Relaxed structures: Fm-3m TaN(100) on I4/mmm Sr3Ti2O7(001)

8 cells of TaN(100) on 5 of Sr3Ti2O7(001), with [010] along [2-10]; the film is strained by −0.7% and −0.7% in the plane and +0.7% along its normal. The learned potential PET-MAD placed the film on the substrate, for up to three pairs of terminations. DFT then relaxed up to 6 Å on each side of the interface, with the rest of the substrate held and the rest of the film rigid, and the same atoms of each slab alone.

The interface (48 N, 70 O, 30 Sr, 48 Ta and 20 Ti atoms), relaxed in r2SCAN+rVV10:
216
Lattice="3.896 7.7921 0 -7.7921 3.896 0 0 0 46.08" pbc="T T F"
O -3.9 3.893 7.124
O -0.004 3.893 7.124
O -3.9 7.789 7.124
O -0.004 7.789 7.124
O 3.892 7.789 7.124
Sr -1.94 1.952 7.324
Sr -5.836 5.848 7.324
Sr -1.94 5.848 7.324
Sr 1.956 5.848 7.324
Sr -1.94 9.744 7.324
Ti -7.787 3.898 9.033
Ti -3.891 3.898 9.033
Ti 0.005 3.898 9.033
Ti -3.891 7.794 9.033
Ti 0.005 7.794 9.033
O -0.001 1.946 9.072
O -5.845 3.894 9.072
O -1.949 3.894 9.072
O 1.947 3.894 9.072
O -3.897 5.842 9.072
O -0.001 5.842 9.072
O -1.949 7.79 9.072
O 1.947 7.79 9.072
O -3.897 9.738 9.072
O -0.001 9.738 9.072
O -3.898 3.894 11.04
O -0.002 3.894 11.04
O -3.898 7.79 11.04
O -0.002 7.79 11.04
O 3.894 7.79 11.04
Sr -1.943 1.949 11.055
Sr -5.839 5.845 11.055
Sr -1.943 5.845 11.055
Sr 1.953 5.845 11.055
Sr -1.943 9.741 11.055
Ti 0 0 13.009
O -3.896 1.948 12.98
O 0 1.948 12.98
O -5.844 3.896 12.98
Ti -3.896 3.896 13.009
O -1.948 3.896 12.98
Ti 0 3.896 13.009
O 1.948 3.896 12.98
O -3.896 5.844 12.98
O 0 5.844 12.98
Ti -3.896 7.792 13.009
O -1.948 7.792 12.98
Ti 0 7.792 13.009
O 1.948 7.792 12.98
O -3.896 9.74 12.98
Sr -1.948 1.948 14.778
Sr -5.844 5.844 14.778
Sr -1.948 5.844 14.778
Sr 1.948 5.844 14.778
Sr -1.948 9.74 14.778
O 0 0 14.966
O -3.896 3.896 14.966
O 0 3.896 14.966
O -3.896 7.792 14.966
O 0 7.792 14.966
O -1.948 1.948 17.253
O -5.844 5.844 17.253
O -1.948 5.844 17.253
O 1.948 5.844 17.253
O -1.948 9.74 17.253
Sr 0 0 17.441
Sr -3.896 3.896 17.441
Sr 0 3.896 17.441
Sr -3.896 7.792 17.441
Sr 0 7.792 17.441
O -3.896 1.948 19.239
Ti -1.948 1.948 19.21
O 0 1.948 19.239
O -5.844 3.896 19.239
O -1.948 3.896 19.239
O 1.948 3.896 19.239
Ti -5.844 5.844 19.21
O -3.896 5.844 19.239
Ti -1.948 5.844 19.21
O 0 5.844 19.239
Ti 1.948 5.844 19.21
O -1.948 7.792 19.239
O 1.948 7.792 19.239
O -3.896 9.74 19.239
Ti -1.948 9.74 19.21
Sr -0.034 0.025 21.168
O -1.952 1.946 21.203
Sr -3.863 3.874 21.168
Sr -0.022 3.863 21.169
O -5.836 5.784 21.225
O 1.889 5.842 21.226
O -1.89 5.854 21.225
Sr -3.899 7.792 21.15
Sr 0.026 7.822 21.168
O -1.95 9.798 21.226
Ti -5.812 5.813 23.104
O -3.855 5.827 23.105
Ti 1.917 5.813 23.107
Ti -1.916 5.877 23.099
O -5.862 7.753 23.099
O -1.927 7.834 23.11
O -3.934 9.762 23.102
Ti -1.978 9.773 23.098
Ti -1.949 1.948 23.239
O 0.047 1.905 23.209
O -3.943 1.991 23.227
O -1.906 3.944 23.211
O 1.904 7.747 23.223
O -5.84 3.895 23.277
O -0.001 5.844 23.275
Sr -3.894 7.797 24.781
Sr 0.105 3.821 24.89
Sr -3.812 4.009 24.9
Sr 3.829 7.694 24.894
Sr -0.105 7.859 24.901
O -1.937 1.958 25.04
O 1.954 5.443 25.38
O -5.459 5.854 25.375
O -1.961 6.239 25.388
O -2.371 9.734 25.4
N -3.909 7.775 27.257
N 0.821 3.099 27.398
N -3.11 4.74 27.423
Ta 2.038 5.097 27.449
Ta -5.122 5.945 27.438
N 3.077 6.963 27.402
N -0.851 8.601 27.421
Ta -2.045 6.591 27.453
Ta -2.726 9.647 27.459
N -1.962 1.957 27.644
N -5.856 3.901 27.582
N -0.001 5.855 27.577
Ta -0.031 1.078 27.936
Ta -3.904 2.826 27.937
Ta -1.076 3.886 27.935
Ta 1.068 7.812 27.936
Ta -3.917 7.81 29.492
Ta 1.046 2.923 29.675
Ta -2.934 4.962 29.68
Ta 2.899 6.749 29.683
Ta -1.06 8.783 29.691
Ta -5.876 3.913 29.765
Ta -0.032 5.85 29.762
Ta -2.001 1.958 29.902
N 1.93 4.856 29.927
N -4.851 5.855 29.916
N -1.97 6.863 29.927
N -2.961 9.747 29.93
N -0.043 0.966 30.022
N -3.921 2.987 30.026
N -0.957 3.885 30.022
N 0.92 7.797 30.025
N 0.994 2.931 31.92
N -2.911 4.88 31.935
N 2.926 6.824 31.928
N -3.907 7.807 31.876
N -0.974 8.776 31.939
N -1.983 1.974 32.046
N -5.873 3.925 31.969
N -0.011 5.858 31.968
Ta 1.958 4.876 32.229
Ta -4.847 5.872 32.235
Ta -1.975 6.845 32.228
Ta -2.932 9.734 32.228
Ta -0.006 1.008 32.258
Ta -3.943 2.958 32.262
Ta -0.947 3.911 32.261
Ta 0.988 7.776 32.265
Ta -2.04 1.944 34.212
Ta 0.882 2.918 34.212
Ta -5.936 3.892 34.212
Ta -3.014 4.866 34.212
Ta -0.092 5.84 34.212
Ta 2.83 6.814 34.212
Ta -3.988 7.788 34.212
Ta -1.066 8.762 34.212
N -0.098 0.968 34.439
N -3.994 2.916 34.439
N -1.073 3.89 34.439
N 1.85 4.864 34.439
N -4.969 5.838 34.439
N -2.046 6.812 34.439
N 0.876 7.787 34.439
N -3.021 9.735 34.439
N -1.995 1.959 36.44
N 0.927 2.933 36.44
N -5.891 3.907 36.44
N -2.969 4.881 36.44
N -0.047 5.855 36.44
N 2.875 6.829 36.44
N -3.943 7.803 36.44
N -1.021 8.777 36.44
Ta -0.046 0.982 36.698
Ta -3.942 2.93 36.698
Ta -1.02 3.904 36.698
Ta 1.902 4.878 36.698
Ta -4.916 5.852 36.698
Ta -1.994 6.826 36.698
Ta 0.928 7.8 36.698
Ta -2.968 9.748 36.698
Ta -2.018 1.936 38.627
Ta 0.904 2.91 38.627
Ta -5.914 3.884 38.627
Ta -2.992 4.858 38.627
Ta -0.07 5.832 38.627
Ta 2.852 6.806 38.627
Ta -3.966 7.78 38.627
Ta -1.044 8.754 38.627
N -0.069 0.963 38.995
N -3.965 2.911 38.995
N -1.043 3.885 38.995
N 1.879 4.859 38.995
N -4.939 5.833 38.995
N -2.017 6.807 38.995
N 0.905 7.781 38.995
N -2.991 9.729 38.995

The strained slab of Fm-3m TaN(100) alone (48 N and 48 Ta atoms), relaxed in r2SCAN+rVV10:
96
Lattice="3.896 7.7921 0 -7.7921 3.896 0 0 0 25.6" pbc="T T F"
N -1.897 1.965 7.016
N 1.019 2.94 7.015
N -5.793 3.913 7.016
N -2.877 4.888 7.014
N 0.051 5.861 7.016
N 2.967 6.836 7.014
N -3.845 7.809 7.016
N -0.929 8.784 7.015
Ta 0.055 0.988 7.426
Ta -3.841 2.936 7.426
Ta -0.93 3.917 7.42
Ta 2.003 4.884 7.426
Ta -4.825 5.865 7.42
Ta -1.893 6.832 7.426
Ta 1.019 7.813 7.42
Ta -2.878 9.761 7.42
Ta -1.98 1.999 9.328
Ta 1.079 2.906 9.329
Ta -5.876 3.947 9.328
Ta -2.817 4.854 9.329
Ta -0.032 5.895 9.328
Ta 3.027 6.802 9.329
Ta -3.928 7.843 9.328
Ta -0.869 8.75 9.329
N -0.027 1.025 9.562
N -3.923 2.973 9.562
N -0.87 3.88 9.556
N 1.921 4.921 9.562
N -4.766 5.828 9.556
N -1.975 6.869 9.562
N 1.078 7.776 9.556
N -2.818 9.724 9.556
N 1.09 2.918 11.545
N -2.806 4.866 11.545
N 3.038 6.814 11.545
N -0.858 8.762 11.545
N -1.938 1.989 11.553
N -5.834 3.937 11.553
N 0.01 5.885 11.553
N -3.886 7.833 11.553
Ta 0.007 1.027 11.836
Ta -3.889 2.975 11.836
Ta -0.848 3.881 11.845
Ta 1.955 4.923 11.836
Ta -4.744 5.829 11.845
Ta -1.941 6.871 11.836
Ta 1.1 7.777 11.845
Ta -2.796 9.725 11.845
Ta -1.995 1.955 13.8
Ta 0.927 2.929 13.8
Ta -5.891 3.903 13.8
Ta -2.969 4.877 13.8
Ta -0.047 5.851 13.8
Ta 2.875 6.825 13.8
Ta -3.943 7.799 13.8
Ta -1.021 8.773 13.8
N -0.054 0.979 14.027
N -3.95 2.927 14.027
N -1.028 3.901 14.027
N 1.895 4.875 14.027
N -4.924 5.849 14.027
N -2.002 6.823 14.027
N 0.92 7.797 14.027
N -2.976 9.745 14.027
N -1.95 1.97 16.028
N 0.972 2.944 16.028
N -5.846 3.918 16.028
N -2.924 4.892 16.028
N -0.002 5.866 16.028
N 2.92 6.84 16.028
N -3.898 7.814 16.028
N -0.976 8.788 16.028
Ta -0.001 0.993 16.286
Ta -3.897 2.941 16.286
Ta -0.975 3.915 16.286
Ta 1.947 4.889 16.286
Ta -4.871 5.863 16.286
Ta -1.949 6.837 16.286
Ta 0.973 7.811 16.286
Ta -2.923 9.759 16.286
Ta -1.973 1.947 18.215
Ta 0.949 2.921 18.215
Ta -5.869 3.895 18.215
Ta -2.947 4.869 18.215
Ta -0.025 5.843 18.215
Ta 2.897 6.817 18.215
Ta -3.921 7.791 18.215
Ta -0.999 8.765 18.215
N -0.024 0.974 18.582
N -3.92 2.922 18.582
N -0.998 3.896 18.582
N 1.924 4.87 18.582
N -4.894 5.844 18.582
N -1.972 6.818 18.582
N 0.95 7.792 18.582
N -2.946 9.74 18.582
